Relaxed surfaces of DyNi4P2 (P42/mnm)

Miller indices refer to the conventional cell with roughly a = 7.1 Å, c = 3.6 Å. A slab's termination, or an adsorbate's site, needn't be the most stable one. Unless it was free, the lattice is the bulk crystal's, which may come from another functional.

A (211) slab (8 Dy, 32 Ni and 16 P atoms), relaxed in RPBE:
56
Lattice="8.0331 0 0 -3.2822 9.6595 0 0 0 24.1484" pbc="T T F"
P 4.158 1.593 7.845
Ni 1.94 9.265 7.891
P 0.127 1.394 8.061
Ni 3.334 7.075 8.207
Ni 2.081 2.516 8.338
Dy 4.714 4.329 8.39
Dy -0.95 9.202 8.435
Ni 1.722 5.118 8.603
Ni -0.248 3.543 8.654
P 1.187 7.311 8.651
Ni -0.669 6.08 8.774
Ni 6.11 1.69 9.046
P 5.372 7.078 9.082
Ni 4.219 9.195 9.215
Ni 3.714 1.745 10.117
P 2.544 3.771 10.197
Ni 1.772 9.193 10.336
P 6.475 3.483 10.471
Ni 0.421 4.752 10.745
Dy 0.751 1.704 10.893
Ni 6.042 5.723 10.883
Dy 3.08 6.534 10.862
Ni 0.162 7.319 10.853
Ni -2.272 8.277 11.064
P -0.324 9.543 11.256
Ni 4.443 3.851 11.464
P 3.725 9.261 11.508
Ni 5.794 1.609 11.683
Ni 2.066 3.935 12.466
P 0.853 5.943 12.641
Ni 3.417 1.693 12.685
P 4.903 5.661 12.893
Ni -1.183 6.926 13.084
Dy -0.924 3.84 13.255
Ni 4.416 7.885 13.295
Dy 1.498 8.669 13.286
Ni -1.463 9.48 13.265
Ni 7.44 0.792 13.404
P 1.386 2.061 13.677
Ni 2.807 6.011 13.813
P 5.316 1.773 13.952
Ni 4.146 3.799 14.032
Ni 0.36 6.009 14.933
Ni 1.751 3.854 15.103
P -0.794 8.125 15.066
Ni -2.786 9.123 15.375
Ni 6.139 0.426 15.545
Ni 0.076 2.001 15.495
P 3.392 7.892 15.497
Dy 5.528 6.001 15.713
Dy 3.147 1.215 15.759
Ni 5.779 3.028 15.81
Ni 1.244 8.129 15.942
P -0.299 4.15 16.087
P 3.702 3.951 16.303
Ni 2.638 5.938 16.257

A (211) slab with N added as an adsorbate (8 Dy, 1 N, 32 Ni and 16 P atoms), relaxed in RPBE with the first 33 atoms held:
57
Lattice="8.0331 0 0 -3.2822 9.6595 0 0 0 24.1484" pbc="T T F"
P 4.158 1.593 6.595
Ni 1.94 9.265 6.641
P 0.127 1.394 6.811
Ni 3.334 7.075 6.957
Ni 2.081 2.516 7.088
Dy 4.714 4.329 7.14
Dy -0.95 9.202 7.185
Ni -0.248 3.543 7.404
Ni 1.722 5.118 7.353
P 1.187 7.311 7.401
Ni -0.669 6.08 7.524
Ni 6.11 1.69 7.796
P 5.372 7.078 7.832
Ni 4.219 9.195 7.965
Ni 3.714 1.745 8.867
P 2.544 3.771 8.947
Ni 1.772 9.193 9.086
P 6.475 3.483 9.221
Ni 0.421 4.752 9.495
Dy 0.751 1.704 9.643
Ni 6.042 5.723 9.633
Dy 3.08 6.534 9.612
Ni 0.162 7.319 9.603
Ni -2.272 8.277 9.814
P -0.324 9.543 10.006
Ni 4.443 3.851 10.214
P 3.725 9.261 10.258
Ni 5.794 1.609 10.433
Ni 2.066 3.935 11.216
Ni 3.417 1.693 11.435
P 0.853 5.943 11.391
P 4.903 5.661 11.643
Ni -1.183 6.926 11.834
Dy -0.927 3.852 12.008
Ni 4.417 7.877 12.01
Ni -1.456 9.495 12.025
Dy 1.483 8.674 12.051
Ni 7.389 0.775 12.196
P 1.363 2.059 12.424
Ni 2.815 6.007 12.553
P 5.33 1.78 12.694
Ni 4.146 3.8 12.779
Ni 0.383 6.079 13.694
Ni 1.733 3.866 13.831
P -0.789 8.111 13.817
P 3.392 7.812 14.129
Ni -2.812 9.095 14.092
Ni 0.049 2.01 14.232
Ni 6.11 0.444 14.445
Dy 5.557 5.999 14.485
Dy 3.091 1.24 14.605
Ni 5.767 3.057 14.566
P -0.29 4.176 14.827
Ni 1.259 8.212 14.858
P 3.681 4.012 15.027
Ni 2.581 5.956 15.003
N 4.739 0.185 15.579

A (211) slab with N added as an adsorbate (8 Dy, 1 N, 32 Ni and 16 P atoms), relaxed in RPBE with the first 33 atoms held:
57
Lattice="8.0331 0 0 -3.2822 9.6595 0 0 0 24.1484" pbc="T T F"
P 4.158 1.593 6.595
Ni 1.94 9.265 6.641
P 0.127 1.394 6.811
Ni 3.334 7.075 6.957
Ni 2.081 2.516 7.088
Dy 4.714 4.329 7.14
Dy -0.95 9.202 7.185
Ni -0.248 3.543 7.404
Ni 1.722 5.118 7.353
P 1.187 7.311 7.401
Ni -0.669 6.08 7.524
Ni 6.11 1.69 7.796
P 5.372 7.078 7.832
Ni 4.219 9.195 7.965
Ni 3.714 1.745 8.867
P 2.544 3.771 8.947
Ni 1.772 9.193 9.086
P 6.475 3.483 9.221
Ni 0.421 4.752 9.495
Dy 0.751 1.704 9.643
Ni 6.042 5.723 9.633
Dy 3.08 6.534 9.612
Ni 0.162 7.319 9.603
Ni -2.272 8.277 9.814
P -0.324 9.543 10.006
Ni 4.443 3.851 10.214
P 3.725 9.261 10.258
Ni 5.794 1.609 10.433
Ni 2.066 3.935 11.216
Ni 3.417 1.693 11.435
P 0.853 5.943 11.391
P 4.903 5.661 11.643
Ni -1.183 6.926 11.834
Dy -0.923 3.848 12.013
Ni 4.418 7.882 12.024
Dy 1.489 8.67 12.013
Ni -1.465 9.482 12.006
Ni 7.457 0.799 12.151
P 1.404 2.073 12.427
Ni 2.806 6.017 12.59
P 5.316 1.757 12.682
Ni 4.181 3.808 12.814
Ni 0.349 6.018 13.692
P -0.809 8.088 13.8
Ni 1.837 3.874 13.886
P 3.363 7.927 14.147
Ni -2.778 9.102 14.121
Ni 6.161 0.435 14.284
Ni 0.152 1.99 14.256
Dy 3.139 1.114 14.488
Ni 5.849 2.959 14.529
Dy 5.475 5.986 14.582
Ni 1.229 8.17 14.667
P -0.257 4.144 14.822
P 3.767 3.729 15.1
Ni 2.543 6.073 15.075
N 3.894 5.119 15.972

A (211) slab with O added as an adsorbate (8 Dy, 32 Ni, 1 O and 16 P atoms), relaxed in RPBE with the first 33 atoms held:
57
Lattice="8.0331 0 0 -3.2822 9.6595 0 0 0 24.1484" pbc="T T F"
P 4.158 1.593 6.595
Ni 1.94 9.265 6.641
P 0.127 1.394 6.811
Ni 3.334 7.075 6.957
Ni 2.081 2.516 7.088
Dy 4.714 4.329 7.14
Dy -0.95 9.202 7.185
Ni -0.248 3.543 7.404
Ni 1.722 5.118 7.353
P 1.187 7.311 7.401
Ni -0.669 6.08 7.524
Ni 6.11 1.69 7.796
P 5.372 7.078 7.832
Ni 4.219 9.195 7.965
Ni 3.714 1.745 8.867
P 2.544 3.771 8.947
Ni 1.772 9.193 9.086
P 6.475 3.483 9.221
Ni 0.421 4.752 9.495
Dy 0.751 1.704 9.643
Ni 6.042 5.723 9.633
Dy 3.08 6.534 9.612
Ni 0.162 7.319 9.603
Ni -2.272 8.277 9.814
P -0.324 9.543 10.006
Ni 4.443 3.851 10.214
P 3.725 9.261 10.258
Ni 5.794 1.609 10.433
Ni 2.066 3.935 11.216
Ni 3.417 1.693 11.435
P 0.853 5.943 11.391
P 4.903 5.661 11.643
Ni -1.183 6.926 11.834
Dy -0.923 3.853 12.009
Ni 4.414 7.878 12.021
Ni -1.458 9.497 12.021
Dy 1.492 8.669 12.054
Ni 7.38 0.771 12.209
P 1.369 2.062 12.424
Ni 2.816 6.003 12.546
P 5.332 1.78 12.695
Ni 4.143 3.798 12.776
Ni 0.388 6.091 13.69
Ni 1.746 3.867 13.831
P -0.799 8.115 13.798
Ni -2.806 9.118 14.096
Ni 0.057 2.024 14.232
P 3.403 7.838 14.172
Ni 6.109 0.451 14.43
Ni 5.78 3.091 14.543
Dy 5.556 6.009 14.482
Dy 3.149 1.22 14.621
P -0.276 4.188 14.828
Ni 1.238 8.197 14.833
P 3.685 4.014 15.026
Ni 2.584 5.961 14.994
O 4.676 0.213 15.693

A (211) slab with O added as an adsorbate (8 Dy, 32 Ni, 1 O and 16 P atoms), relaxed in RPBE with the first 33 atoms held:
57
Lattice="8.0331 0 0 -3.2822 9.6595 0 0 0 24.1484" pbc="T T F"
P 4.158 1.593 6.595
Ni 1.94 9.265 6.641
P 0.127 1.394 6.811
Ni 3.334 7.075 6.957
Ni 2.081 2.516 7.088
Dy 4.714 4.329 7.14
Dy -0.95 9.202 7.185
Ni -0.248 3.543 7.404
Ni 1.722 5.118 7.353
P 1.187 7.311 7.401
Ni -0.669 6.08 7.524
Ni 6.11 1.69 7.796
P 5.372 7.078 7.832
Ni 4.219 9.195 7.965
Ni 3.714 1.745 8.867
P 2.544 3.771 8.947
Ni 1.772 9.193 9.086
P 6.475 3.483 9.221
Ni 0.421 4.752 9.495
Dy 0.751 1.704 9.643
Ni 6.042 5.723 9.633
Dy 3.08 6.534 9.612
Ni 0.162 7.319 9.603
Ni -2.272 8.277 9.814
P -0.324 9.543 10.006
Ni 4.443 3.851 10.214
P 3.725 9.261 10.258
Ni 5.794 1.609 10.433
Ni 2.066 3.935 11.216
Ni 3.417 1.693 11.435
P 0.853 5.943 11.391
P 4.903 5.661 11.643
Ni -1.183 6.926 11.834
Dy -0.927 3.844 11.999
Ni 4.418 7.894 12.036
Dy 1.496 8.671 12.038
Ni -1.467 9.48 12.01
Ni 7.454 0.799 12.148
P 1.408 2.067 12.429
Ni 2.82 6.025 12.562
P 5.308 1.769 12.701
Ni 4.125 3.767 12.842
Ni 0.345 6.034 13.693
Ni 1.754 3.913 13.79
P -0.793 8.122 13.82
Ni -2.781 9.111 14.123
Ni 0.114 2.012 14.224
P 3.392 7.889 14.246
Ni 6.158 0.425 14.27
Dy 5.523 6.006 14.444
Ni 5.847 3.057 14.505
Dy 3.145 1.212 14.591
Ni 1.245 8.147 14.69
P -0.265 4.168 14.843
Ni 2.562 5.959 15.032
P 3.652 4.038 15.084
O 3.459 2.784 16.092
